Relaxed structures from a DFT study of Mn at the coincidence interface of Rh(111) with β-Si3N4(0001)

They can include metastable forms and reference structures, such as a clean host or a free molecule. Learned potentials proposed many of the starting structures, and made any amorphous part.

A slab (MnN96Rh124Si72, net moment 1.8 μB), relaxed in r2SCAN with the first 67 atoms held:
293
Lattice="13.4368 0 0 -6.7184 11.6366 0 0 0 34" pbc="T T F"
N 11.208 1.063 15.329
N 2.041 1.396 15.323
N 6.912 1.42 15.329
N 4.489 4.951 15.323
N 0.187 5.293 15.323
N 8.804 5.268 15.328
N -2.246 8.872 15.328
N 6.876 9.137 15.328
N 2.033 9.157 15.329
Si 5.164 1.599 15.392
Si -1.199 2.487 15.392
Si 9.484 3.669 15.429
Si -1.53 5.523 15.445
Si 5.546 6.323 15.445
Si 2.751 7.554 15.392
Si 5.152 9.348 15.429
Si -1.201 10.26 15.429
Si -4.018 11.432 15.445
N -2.229 3.907 15.501
N 4.496 7.736 15.501
N -2.269 11.634 15.501
N 2.239 3.88 16.629
N 8.957 0.001 16.717
Si 1.521 2.249 16.732
N -0.155 2.424 16.71
N 4.697 2.535 16.71
Si 4.01 4.074 16.732
Si 1.185 5.317 16.732
N 2.175 6.682 16.71
N -4.48 7.759 16.713
Si 10.708 0.245 16.761
Si 7.87 1.396 16.761
N 9.006 2.753 16.848
Si 8.342 6.039 16.802
N 6.59 6.101 16.846
N -1.86 6.539 16.846
Si -2.683 8.087 16.802
Si 7.775 9.151 16.802
Si 1.574 9.999 16.761
N 4.597 10.22 16.848
N -0.169 10.304 16.848
N -4.733 10.638 16.846
Rh 6.217 4.757 18.527
Rh -0.51 6.887 18.527
Rh -5.709 11.633 18.527
Rh 10.272 2.327 18.563
Rh 8.904 4.658 18.646
Rh -1.767 9.263 18.646
Rh 3.595 9.336 18.563
Rh 6.298 9.356 18.646
Rh -0.433 11.614 18.563
Rh -0.466 2.344 18.696
Rh 4.921 2.306 18.696
Rh 2.261 6.99 18.696
Rh 3.647 0.03 18.823
Rh 8.957 0.001 18.842
Rh 11.728 0.05 18.779
Rh 7.529 2.376 18.779
Rh -1.799 4.586 18.823
Rh -3.114 6.835 18.813
Rh 4.869 7.025 18.823
Rh 7.474 7.038 18.813
Rh 0.896 9.214 18.779
Rh -4.362 9.404 18.813
Rh 2.267 2.317 18.878
Rh 0.871 4.637 18.878
Rh 3.578 4.686 18.878
N 4.479 -0.001 6.501
N -2.242 3.881 6.501
N 4.48 7.76 6.501
N 11.189 1.04 6.701
N 2.023 1.425 6.703
N 6.942 1.415 6.701
N 4.473 4.921 6.703
N 0.221 5.295 6.703
N 8.74 5.308 6.708
N -2.248 8.797 6.708
N 2.022 9.186 6.701
N 6.943 9.173 6.707
Si 5.361 1.446 6.943
Si 12.007 2.394 6.943
Si 2.787 7.801 6.943
Si 2.787 0.041 6.951
Si 9.504 3.922 6.951
Si -1.36 5.326 6.951
Si 5.29 6.274 6.952
Si 5.362 9.204 6.95
Si -1.43 10.151 6.951
N 8.957 0.001 8.094
Si 10.698 0.184 8.064
Si 7.929 1.417 8.064
Si 1.528 2.28 8.064
N 2.239 3.88 8.096
Si 3.98 4.064 8.064
Si 1.209 5.296 8.064
Si 8.246 6.16 8.071
N -4.479 7.759 8.103
Si -2.739 7.942 8.071
Si 7.929 9.175 8.071
Si 1.527 10.039 8.064
N 4.666 2.42 8.159
N -0.239 2.509 8.159
N 9.008 2.833 8.166
N -2.054 6.299 8.169
N 6.48 6.389 8.169
N 2.29 6.712 8.159
N 4.666 10.178 8.166
N -0.239 10.266 8.166
N -4.428 10.59 8.169
N 4.478 0.001 9.572
N 11.226 0.995 9.583
N 1.965 1.417 9.584
N 6.963 1.469 9.583
Si 5.214 1.614 9.627
Si -1.211 2.437 9.627
Si 9.432 3.711 9.636
N -2.24 3.881 9.572
N 4.509 4.874 9.584
N 0.243 5.349 9.584
N 8.684 5.298 9.59
Si -1.506 5.494 9.639
Si 5.509 6.316 9.639
Si 2.714 7.59 9.627
N 4.479 7.759 9.572
N -2.211 8.753 9.59
N 1.965 9.177 9.583
N 6.963 9.227 9.59
Si 5.214 9.372 9.636
Si -1.211 10.194 9.636
Si -4.005 11.467 9.639
N 8.957 0.001 11.034
Si 10.702 0.186 11.024
Si 7.925 1.42 11.024
Si 1.527 2.275 11.025
N 2.239 3.88 11.037
Si 3.985 4.067 11.025
Si 1.204 5.3 11.025
Si 8.246 6.154 11.033
N -4.48 7.759 11.044
Si -2.734 7.946 11.033
Si 7.923 9.177 11.033
Si 1.526 10.035 11.024
N -0.227 2.454 11.05
N 4.707 2.458 11.05
N 8.956 2.85 11.063
N -2.012 6.339 11.067
N 6.494 6.333 11.067
N 2.237 6.729 11.05
N -0.227 10.212 11.063
N 4.707 10.215 11.063
N -4.483 10.606 11.067
N 4.475 -0.001 12.518
N 11.214 1.024 12.472
N 1.995 1.409 12.472
N 6.943 1.444 12.472
Si 5.189 1.607 12.495
Si -1.205 2.462 12.495
Si 9.451 3.693 12.512
N -2.24 3.884 12.518
N 4.502 4.905 12.472
N 0.22 5.327 12.472
N 8.72 5.291 12.48
Si -1.53 5.494 12.52
Si 5.521 6.338 12.52
Si 2.732 7.572 12.495
N 4.481 7.757 12.518
N -2.224 8.787 12.48
N 1.997 9.172 12.472
N 6.939 9.199 12.48
Si 5.189 9.364 12.512
Si -1.205 10.22 12.513
Si -3.992 11.446 12.521
N 8.957 0.001 13.94
Si 10.706 0.185 13.911
Si 7.924 1.424 13.911
Si 1.523 2.269 13.908
N -0.227 2.453 13.924
N 4.707 2.458 13.924
N 2.239 3.88 13.926
Si 3.992 4.066 13.908
Si 1.202 5.305 13.908
Si 8.258 6.146 13.924
N 2.236 6.729 13.924
N -4.48 7.759 13.948
Si -2.733 7.96 13.924
Si 7.91 9.171 13.924
Si 1.524 10.032 13.911
N 8.962 2.843 13.956
N 6.509 6.32 13.964
N -2.008 6.358 13.964
N -0.225 10.221 13.956
N 4.698 10.213 13.956
N -4.502 10.6 13.964
Rh 6.286 1.526 20.85
Rh 2.25 8.556 20.849
Rh 0.889 1.525 20.922
Rh 11.616 1.542 20.852
Rh 4.948 3.885 20.92
Rh 10.285 3.853 20.95
Rh 0.876 6.219 20.926
Rh 8.921 6.185 20.914
Rh -3.104 8.508 20.911
Rh 4.915 8.554 20.947
Rh 7.617 8.568 20.913
Rh 3.634 1.538 20.981
Rh 8.95 1.554 20.958
Rh -0.479 3.837 20.979
Rh 2.239 3.872 21.032
Rh 7.598 3.89 20.962
Rh -1.787 6.184 20.961
Rh 3.565 6.249 20.979
Rh 6.25 6.205 20.964
Rh -0.455 8.509 20.962
Rh 0.889 10.849 20.964
Rh -4.468 10.872 20.962
Rh -1.765 10.852 20.951
Rh 3.591 10.855 20.959
Rh 6.293 10.861 20.964
Rh -0.442 0.77 23.131
Rh 2.242 0.773 23.146
Rh 4.939 0.775 23.129
Rh 7.615 0.772 23.135
Rh 10.311 0.771 23.113
Rh 6.266 3.102 23.133
Rh 8.946 3.101 23.143
Rh 11.635 3.084 23.142
Rh -0.451 5.419 23.146
Rh 4.92 5.428 23.147
Rh 10.289 5.415 23.13
Rh 0.891 7.742 23.121
Rh 3.57 7.769 23.14
Rh 6.268 7.768 23.127
Rh 8.957 7.752 23.09
Rh -3.119 10.074 23.13
Rh 2.231 10.08 23.136
Rh 4.934 10.086 23.144
Rh 0.886 3.099 23.165
Rh 3.585 3.091 23.165
Rh 2.244 5.433 23.164
Rh 7.595 5.434 23.151
Rh -1.789 7.735 23.151
Rh -5.807 10.091 23.153
Rh -0.448 10.069 23.153
Rh 0.89 0 25.318
Rh 11.638 0 25.32
Rh -0.461 2.317 25.313
Rh 2.242 2.319 25.338
Rh 4.931 2.311 25.309
Rh 7.609 2.308 25.332
Rh 10.294 2.312 25.302
Rh -1.797 4.642 25.32
Rh 0.893 4.649 25.338
Rh 3.578 4.649 25.332
Rh 6.266 4.641 25.32
Rh 8.953 4.646 25.316
Rh -3.143 6.972 25.296
Rh -0.44 6.977 25.321
Rh 2.236 6.987 25.308
Rh 4.923 6.984 25.321
Rh 7.613 6.984 25.296
Rh -4.471 9.299 25.297
Rh -1.785 9.302 25.326
Rh 0.899 9.317 25.346
Rh 3.576 9.312 25.311
Rh 6.269 9.306 25.317
Rh -3.128 11.629 25.321
Rh -0.436 11.622 25.326
Rh 2.23 11.623 25.33
Rh 0.893 1.549 27.475
Rh 3.59 1.539 27.479
Rh 11.635 1.546 27.471
Rh 6.266 1.557 27.473
Rh 8.957 1.559 27.47
Rh -0.453 3.872 27.481
Rh 2.235 3.874 27.492
Rh 4.92 3.883 27.477
Rh 7.611 3.876 27.478
Rh 10.303 3.884 27.476
Rh -1.797 6.195 27.461
Rh 0.895 6.211 27.472
Rh 3.588 6.198 27.48
Rh 6.274 6.202 27.457
Rh 8.952 6.205 27.457
Rh -3.14 8.527 27.463
Rh -0.468 8.52 27.479
Rh 2.26 8.524 27.473
Rh 4.926 8.531 27.477
Rh 7.616 8.524 27.46
Rh -1.811 10.846 27.477
Rh -4.496 10.858 27.463
Rh 3.597 10.851 27.471
Rh 6.282 10.859 27.479
Mn 0.896 10.856 27.62

A slab (MnN96Rh125Si72, net moment 3 μB), relaxed in r2SCAN with the first 67 atoms held:
294
Lattice="13.4368 0 0 -6.7184 11.6366 0 0 0 34" pbc="T T F"
N 11.208 1.063 15.329
N 2.041 1.396 15.323
N 6.912 1.42 15.329
N 4.489 4.951 15.323
N 0.187 5.293 15.323
N 8.804 5.268 15.328
N -2.246 8.872 15.328
N 6.876 9.137 15.328
N 2.033 9.157 15.329
Si 5.164 1.599 15.392
Si -1.199 2.487 15.392
Si 9.484 3.669 15.429
Si -1.53 5.523 15.445
Si 5.546 6.323 15.445
Si 2.751 7.554 15.392
Si 5.152 9.348 15.429
Si -1.201 10.26 15.429
Si -4.018 11.432 15.445
N -2.229 3.907 15.501
N 4.496 7.736 15.501
N -2.269 11.634 15.501
N 2.239 3.88 16.629
N 8.957 0.001 16.717
Si 1.521 2.249 16.732
N -0.155 2.424 16.71
N 4.697 2.535 16.71
Si 4.01 4.074 16.732
Si 1.185 5.317 16.732
N 2.175 6.682 16.71
N -4.48 7.759 16.713
Si 10.708 0.245 16.761
Si 7.87 1.396 16.761
N 9.006 2.753 16.848
Si 8.342 6.039 16.802
N 6.59 6.101 16.846
N -1.86 6.539 16.846
Si -2.683 8.087 16.802
Si 7.775 9.151 16.802
Si 1.574 9.999 16.761
N 4.597 10.22 16.848
N -0.169 10.304 16.848
N -4.733 10.638 16.846
Rh 6.217 4.757 18.527
Rh -0.51 6.887 18.527
Rh -5.709 11.633 18.527
Rh 10.272 2.327 18.563
Rh 8.904 4.658 18.646
Rh -1.767 9.263 18.646
Rh 3.595 9.336 18.563
Rh 6.298 9.356 18.646
Rh -0.433 11.614 18.563
Rh -0.466 2.344 18.696
Rh 4.921 2.306 18.696
Rh 2.261 6.99 18.696
Rh 3.647 0.03 18.823
Rh 8.957 0.001 18.842
Rh 11.728 0.05 18.779
Rh 7.529 2.376 18.779
Rh -1.799 4.586 18.823
Rh -3.114 6.835 18.813
Rh 4.869 7.025 18.823
Rh 7.474 7.038 18.813
Rh 0.896 9.214 18.779
Rh -4.362 9.404 18.813
Rh 2.267 2.317 18.878
Rh 0.871 4.637 18.878
Rh 3.578 4.686 18.878
Mn 6.524 3.893 6.36
N 4.526 0.027 6.511
N -2.247 3.904 6.513
N 4.471 7.749 6.508
N 11.168 1.072 6.692
N 2.036 1.41 6.704
Si 5.253 1.684 6.72
N 8.462 5.068 6.747
N 0.234 5.307 6.692
Si 5.53 6.298 6.719
N -2.208 8.802 6.712
N 2.001 9.171 6.706
N 6.927 9.169 6.7
N 6.941 1.823 6.763
N 4.733 4.817 6.779
Si 12.019 2.403 6.945
Si 5.343 9.187 6.942
Si 2.838 0.043 6.951
Si 9.527 3.861 7.011
Si -1.34 5.338 6.955
Si 2.808 7.808 6.958
Si -1.431 10.183 6.966
N 8.967 7.724 8.043
Si 7.929 9.163 8.047
N 8.935 0.014 8.053
Si 10.687 0.191 8.051
Si 7.926 1.444 8.099
Si 1.55 2.277 8.055
N 2.247 3.894 8.068
Si 3.989 4.054 8.11
Si 1.22 5.306 8.062
Si 8.208 6.145 8.096
Si -2.73 7.949 8.06
Si 1.521 10.036 8.061
N 4.628 2.416 8.2
N -0.227 2.515 8.153
N 9.083 2.789 8.238
N -2.082 6.28 8.159
N 6.491 6.426 8.201
N 2.316 6.699 8.157
N 4.661 10.19 8.153
N -0.232 10.31 8.171
N -4.411 10.574 8.154
N 11.229 0.992 9.575
N 1.962 1.414 9.58
N 6.955 1.464 9.588
Si 5.195 1.604 9.61
Si -1.199 2.428 9.627
N -2.221 3.88 9.588
N 4.497 4.899 9.596
N 8.699 5.285 9.593
N 0.247 5.36 9.576
Si -1.5 5.494 9.643
Si 5.504 6.339 9.618
Si 2.724 7.592 9.627
N 4.477 7.782 9.578
N -2.204 8.746 9.582
N 1.961 9.177 9.579
N 6.971 9.231 9.576
Si 5.218 9.383 9.626
Si -1.213 10.203 9.638
Si -4.009 11.458 9.633
N -2.251 11.626 9.585
Si 9.462 3.704 9.681
N 8.959 0 11.023
Si 10.706 0.186 11.021
Si 7.92 1.415 11.031
Si 1.532 2.272 11.023
N 2.24 3.88 11.029
Si 3.991 4.066 11.029
Si 1.209 5.302 11.022
Si 8.239 6.154 11.034
N 2.237 6.732 11.049
N -4.479 7.757 11.027
Si -2.734 7.946 11.028
Si 7.921 9.177 11.025
Si 1.525 10.033 11.022
N -0.223 2.45 11.051
N 4.709 2.455 11.052
N 8.958 2.844 11.087
N -2.011 6.338 11.065
N 6.49 6.333 11.064
N -0.228 10.212 11.064
N 4.716 10.221 11.059
N -4.487 10.604 11.065
N 11.213 1.025 12.47
N 1.997 1.408 12.471
N 6.942 1.44 12.476
Si 5.186 1.608 12.493
Si -1.204 2.461 12.495
Si 9.451 3.695 12.528
N -2.24 3.885 12.52
N 4.501 4.905 12.476
N 0.222 5.327 12.468
N 8.719 5.293 12.481
Si -1.528 5.494 12.521
Si 5.522 6.337 12.516
Si 2.734 7.572 12.494
N 4.482 7.758 12.518
N -2.225 8.786 12.476
N 1.998 9.173 12.47
N 6.94 9.196 12.475
Si 5.191 9.364 12.509
Si -1.206 10.22 12.513
Si -3.993 11.444 12.518
N -2.244 11.635 12.521
N 8.958 0.001 13.938
Si 10.707 0.184 13.909
Si 7.923 1.421 13.913
Si 1.524 2.268 13.907
N -0.226 2.453 13.924
N 4.707 2.458 13.926
N 2.239 3.88 13.925
Si 3.993 4.065 13.909
Si 1.202 5.305 13.907
Si 8.256 6.148 13.925
N 2.235 6.73 13.923
N -4.48 7.76 13.944
Si -2.734 7.961 13.922
Si 7.909 9.172 13.921
Si 1.524 10.031 13.91
N 8.961 2.842 13.963
N 6.508 6.32 13.964
N -2.008 6.359 13.963
N -0.225 10.219 13.956
N 4.7 10.213 13.954
N -4.503 10.6 13.963
Rh 11.618 1.545 20.849
Rh 2.249 8.556 20.85
Rh 0.89 1.525 20.923
Rh 6.286 1.527 20.851
Rh 4.948 3.885 20.922
Rh 0.877 6.218 20.921
Rh 8.922 6.186 20.914
Rh -3.104 8.509 20.913
Rh 4.916 8.555 20.949
Rh 7.617 8.57 20.913
Rh 3.631 1.54 20.979
Rh 8.953 1.556 20.958
Rh -0.479 3.838 20.98
Rh 2.238 3.873 21.032
Rh 7.598 3.891 20.963
Rh 10.287 3.853 20.952
Rh -1.785 6.184 20.962
Rh 3.565 6.249 20.979
Rh 6.25 6.205 20.964
Rh -0.454 8.509 20.965
Rh 0.889 10.85 20.958
Rh -4.467 10.873 20.963
Rh -1.767 10.856 20.953
Rh 3.593 10.858 20.961
Rh 6.292 10.863 20.966
Rh -0.44 0.773 23.133
Rh 2.244 0.774 23.149
Rh 4.942 0.773 23.141
Rh 7.616 0.776 23.129
Rh 10.303 0.768 23.128
Rh 6.266 3.106 23.134
Rh 8.947 3.106 23.144
Rh 11.637 3.084 23.143
Rh -0.449 5.421 23.149
Rh 4.921 5.429 23.149
Rh 10.289 5.417 23.131
Rh 0.89 7.747 23.134
Rh 3.574 7.768 23.14
Rh 6.268 7.769 23.129
Rh 8.957 7.753 23.093
Rh -3.122 10.075 23.131
Rh -0.45 10.069 23.144
Rh 2.234 10.08 23.129
Rh 4.938 10.087 23.145
Rh 0.887 3.1 23.166
Rh 3.585 3.091 23.167
Rh 2.244 5.435 23.165
Rh 7.595 5.435 23.152
Rh -1.79 7.734 23.152
Rh -5.806 10.092 23.155
Rh 0.891 -0.001 25.324
Rh 11.643 0 25.324
Rh -0.458 2.32 25.312
Rh 2.241 2.322 25.339
Rh 4.934 2.317 25.312
Rh 7.611 2.318 25.324
Rh 10.294 2.32 25.305
Rh -1.798 4.645 25.324
Rh 0.894 4.647 25.338
Rh 6.268 4.645 25.323
Rh 8.954 4.649 25.319
Rh 3.58 4.651 25.337
Rh -3.143 6.974 25.298
Rh -0.443 6.978 25.323
Rh 2.241 6.988 25.311
Rh 4.925 6.985 25.324
Rh 7.614 6.987 25.298
Rh -4.472 9.3 25.3
Rh -1.789 9.301 25.32
Rh 0.9 9.305 25.324
Rh 3.584 9.311 25.304
Rh 6.272 9.306 25.32
Rh -3.128 11.628 25.325
Rh -0.443 11.629 25.304
Rh 2.239 11.631 25.312
Rh 0.895 1.549 27.476
Rh 3.587 1.546 27.479
Rh 6.271 1.545 27.472
Rh 8.955 1.547 27.47
Rh 11.64 1.552 27.471
Rh -0.455 3.875 27.481
Rh 2.239 3.878 27.492
Rh 4.927 3.877 27.475
Rh 7.612 3.879 27.478
Rh 10.299 3.878 27.476
Rh -1.791 6.207 27.46
Rh 0.896 6.207 27.474
Rh 3.584 6.21 27.479
Rh 6.272 6.204 27.46
Rh 8.956 6.208 27.46
Rh -3.138 8.53 27.462
Rh -0.448 8.53 27.479
Rh 2.243 8.534 27.471
Rh 4.927 8.534 27.476
Rh 7.617 8.53 27.463
Rh -4.482 10.86 27.462
Rh -1.791 10.858 27.476
Rh 0.9 10.86 27.471
Rh 3.581 10.864 27.472
Rh 6.271 10.861 27.478

A slab (MnN96Rh125Si72, net moment 3 μB), relaxed in r2SCAN with the first 67 atoms held:
294
Lattice="13.4368 0 0 -6.7184 11.6366 0 0 0 34" pbc="T T F"
N 11.208 1.063 15.329
N 2.041 1.396 15.323
N 6.912 1.42 15.329
N 4.489 4.951 15.323
N 0.187 5.293 15.323
N 8.804 5.268 15.328
N -2.246 8.872 15.328
N 6.876 9.137 15.328
N 2.033 9.157 15.329
Si 5.164 1.599 15.392
Si -1.199 2.487 15.392
Si 9.484 3.669 15.429
Si -1.53 5.523 15.445
Si 5.546 6.323 15.445
Si 2.751 7.554 15.392
Si 5.152 9.348 15.429
Si -1.201 10.26 15.429
Si -4.018 11.432 15.445
N -2.229 3.907 15.501
N 4.496 7.736 15.501
N -2.269 11.634 15.501
N 2.239 3.88 16.629
N 8.957 0.001 16.717
Si 1.521 2.249 16.732
N -0.155 2.424 16.71
N 4.697 2.535 16.71
Si 4.01 4.074 16.732
Si 1.185 5.317 16.732
N 2.175 6.682 16.71
N -4.48 7.759 16.713
Si 10.708 0.245 16.761
Si 7.87 1.396 16.761
N 9.006 2.753 16.848
Si 8.342 6.039 16.802
N 6.59 6.101 16.846
N -1.86 6.539 16.846
Si -2.683 8.087 16.802
Si 7.775 9.151 16.802
Si 1.574 9.999 16.761
N 4.597 10.22 16.848
N -0.169 10.304 16.848
N -4.733 10.638 16.846
Rh 6.217 4.757 18.527
Rh -0.51 6.887 18.527
Rh -5.709 11.633 18.527
Rh 10.272 2.327 18.563
Rh 8.904 4.658 18.646
Rh -1.767 9.263 18.646
Rh 3.595 9.336 18.563
Rh 6.298 9.356 18.646
Rh -0.433 11.614 18.563
Rh -0.466 2.344 18.696
Rh 4.921 2.306 18.696
Rh 2.261 6.99 18.696
Rh 3.647 0.03 18.823
Rh 8.957 0.001 18.842
Rh 11.728 0.05 18.779
Rh 7.529 2.376 18.779
Rh -1.799 4.586 18.823
Rh -3.114 6.835 18.813
Rh 4.869 7.025 18.823
Rh 7.474 7.038 18.813
Rh 0.896 9.214 18.779
Rh -4.362 9.404 18.813
Rh 2.267 2.317 18.878
Rh 0.871 4.637 18.878
Rh 3.578 4.686 18.878
Mn 6.808 11.462 6.361
N 4.43 0.027 6.511
N 11.178 3.864 6.513
N 4.493 7.758 6.508
N 11.537 0.917 6.741
N 6.917 1.447 6.706
N 4.497 4.911 6.708
N 0.202 5.26 6.694
N 8.722 5.313 6.697
N -2.243 8.816 6.709
N 2.032 9.175 6.694
Si 5.221 9.4 6.718
Si -4.085 11.464 6.726
N 1.671 1.221 6.764
N 6.901 9.449 6.784
Si 2.81 7.794 6.935
Si 5.332 1.429 6.959
Si -1.389 2.443 7.004
Si 9.482 3.933 6.954
Si -1.375 5.332 6.954
Si 5.272 6.291 6.966
Si -1.458 10.194 6.95
N 8.982 0.027 8.035
Si 1.536 10.045 8.04
Si 10.729 0.159 8.089
Si 7.918 1.422 8.053
Si 1.506 2.265 8.099
N 2.239 3.855 8.054
Si 3.985 4.061 8.062
Si 1.207 5.284 8.052
Si 8.23 6.165 8.069
N 2.281 6.702 8.146
N 8.941 7.759 8.075
Si -2.749 7.963 8.062
Si 7.931 9.188 8.117
N 4.624 2.405 8.164
N -0.238 2.596 8.23
N 9.038 2.818 8.156
N -2.066 6.306 8.164
N 6.477 6.418 8.168
N 4.627 10.168 8.198
N -0.235 10.288 8.152
N -4.407 10.56 8.21
N 11.229 1.014 9.586
N 1.974 1.413 9.589
N 6.964 1.479 9.576
Si 5.207 1.609 9.629
Si 9.429 3.716 9.64
N -2.25 3.898 9.588
N 4.509 4.872 9.581
N 8.671 5.295 9.582
N 0.243 5.352 9.576
Si -1.505 5.509 9.639
Si 5.501 6.324 9.64
Si 2.701 7.588 9.617
N 4.46 7.747 9.579
N -2.206 8.751 9.585
N 1.956 9.182 9.569
N 6.946 9.206 9.602
Si 5.196 9.357 9.615
Si -1.202 10.196 9.63
Si -3.987 11.456 9.622
N -2.225 11.634 9.585
Si -1.22 2.466 9.671
N 8.959 0.003 11.017
Si 10.706 0.179 11.025
Si 7.924 1.421 11.02
Si 1.534 2.273 11.031
N 2.238 3.882 11.027
Si 3.987 4.067 11.023
Si 1.202 5.303 11.022
Si 8.241 6.157 11.03
N 2.226 6.733 11.046
N -4.48 7.76 11.036
Si -2.735 7.951 11.03
Si 7.92 9.182 11.036
Si 1.526 10.033 11.017
N -0.223 2.459 11.073
N 4.707 2.458 11.051
N 8.955 2.851 11.062
N -2.011 6.344 11.068
N 6.49 6.331 11.066
N -0.224 10.21 11.062
N 4.708 10.211 11.06
N -4.482 10.609 11.068
N 4.477 0 12.521
N 11.213 1.023 12.473
N 1.999 1.41 12.476
N 6.944 1.443 12.469
Si 5.189 1.606 12.495
Si -1.206 2.461 12.51
Si 9.45 3.695 12.513
N -2.241 3.884 12.521
N 4.499 4.905 12.471
N 0.219 5.326 12.47
N 8.719 5.293 12.476
Si -1.53 5.495 12.521
Si 5.519 6.339 12.52
Si 2.732 7.573 12.491
N 4.48 7.757 12.518
N -2.224 8.789 12.479
N 1.998 9.174 12.467
N 6.939 9.199 12.484
Si 5.189 9.365 12.509
Si -1.204 10.221 12.51
Si -3.992 11.443 12.519
N 8.957 0.001 13.937
Si 10.705 0.182 13.912
Si 7.923 1.423 13.909
Si 1.526 2.27 13.91
N -0.225 2.453 13.931
N 4.709 2.459 13.924
N 2.239 3.881 13.924
Si 3.992 4.066 13.908
Si 1.201 5.307 13.907
Si 8.258 6.147 13.923
N 2.235 6.731 13.922
N -4.479 7.759 13.946
Si -2.733 7.961 13.923
Si 7.91 9.172 13.925
Si 1.524 10.03 13.908
N 8.961 2.844 13.955
N 6.508 6.319 13.963
N -2.008 6.359 13.964
N -0.225 10.22 13.955
N 4.698 10.212 13.956
N -4.502 10.6 13.966
Rh 11.618 1.544 20.849
Rh 2.249 8.556 20.85
Rh 0.89 1.524 20.922
Rh 6.286 1.527 20.851
Rh 4.947 3.885 20.922
Rh 0.877 6.217 20.921
Rh 8.921 6.185 20.914
Rh -3.104 8.508 20.913
Rh 4.916 8.554 20.949
Rh 7.617 8.569 20.913
Rh 3.631 1.54 20.979
Rh 8.952 1.556 20.958
Rh -0.479 3.837 20.98
Rh 2.238 3.872 21.032
Rh 7.598 3.891 20.963
Rh 10.287 3.852 20.952
Rh -1.786 6.184 20.962
Rh 3.564 6.249 20.979
Rh 6.25 6.205 20.964
Rh -0.454 8.508 20.964
Rh 0.889 10.849 20.957
Rh -4.467 10.873 20.963
Rh -1.767 10.855 20.953
Rh 3.593 10.857 20.961
Rh 6.292 10.863 20.966
Rh -0.441 0.772 23.133
Rh 2.244 0.773 23.149
Rh 4.942 0.772 23.14
Rh 7.616 0.775 23.129
Rh 10.303 0.767 23.128
Rh 6.266 3.104 23.134
Rh 8.947 3.105 23.144
Rh 11.637 3.083 23.143
Rh -0.449 5.42 23.149
Rh 4.921 5.428 23.148
Rh 10.289 5.416 23.131
Rh 0.89 7.746 23.134
Rh 3.574 7.767 23.14
Rh 6.268 7.768 23.129
Rh 8.957 7.752 23.093
Rh -3.122 10.074 23.131
Rh -0.45 10.068 23.144
Rh 2.234 10.079 23.129
Rh 4.938 10.086 23.145
Rh 0.886 3.099 23.166
Rh 3.585 3.09 23.167
Rh 2.244 5.433 23.165
Rh 7.595 5.434 23.152
Rh -1.791 7.733 23.152
Rh -5.806 10.091 23.155
Rh -0.458 2.318 25.312
Rh 2.241 2.321 25.339
Rh 4.934 2.316 25.312
Rh 7.611 2.316 25.324
Rh 10.294 2.318 25.305
Rh -1.798 4.644 25.324
Rh 0.894 4.646 25.338
Rh 3.58 4.65 25.337
Rh 6.268 4.643 25.323
Rh 8.953 4.648 25.319
Rh -3.144 6.972 25.298
Rh -0.443 6.977 25.323
Rh 2.241 6.987 25.311
Rh 4.925 6.983 25.323
Rh 7.614 6.986 25.297
Rh -4.472 9.298 25.3
Rh -1.789 9.3 25.32
Rh 0.9 9.304 25.324
Rh 3.584 9.31 25.304
Rh 6.272 9.305 25.32
Rh -5.828 11.635 25.324
Rh -3.129 11.627 25.324
Rh -0.444 11.628 25.304
Rh 2.239 11.63 25.312
Rh 4.924 11.635 25.324
Rh 0.895 1.548 27.476
Rh 3.587 1.544 27.479
Rh 6.271 1.544 27.472
Rh 8.954 1.545 27.47
Rh 11.64 1.551 27.471
Rh -0.455 3.874 27.481
Rh 2.239 3.876 27.492
Rh 4.926 3.875 27.475
Rh 7.612 3.878 27.478
Rh 10.298 3.877 27.475
Rh -1.791 6.205 27.46
Rh 0.896 6.205 27.474
Rh 3.584 6.209 27.479
Rh 6.272 6.202 27.46
Rh 8.956 6.206 27.46
Rh -3.139 8.528 27.462
Rh -0.449 8.528 27.479
Rh 2.243 8.533 27.471
Rh 4.927 8.532 27.475
Rh 7.617 8.529 27.463
Rh -4.483 10.858 27.462
Rh -1.791 10.856 27.476
Rh 0.899 10.858 27.471
Rh 3.581 10.862 27.472
Rh 6.271 10.859 27.478
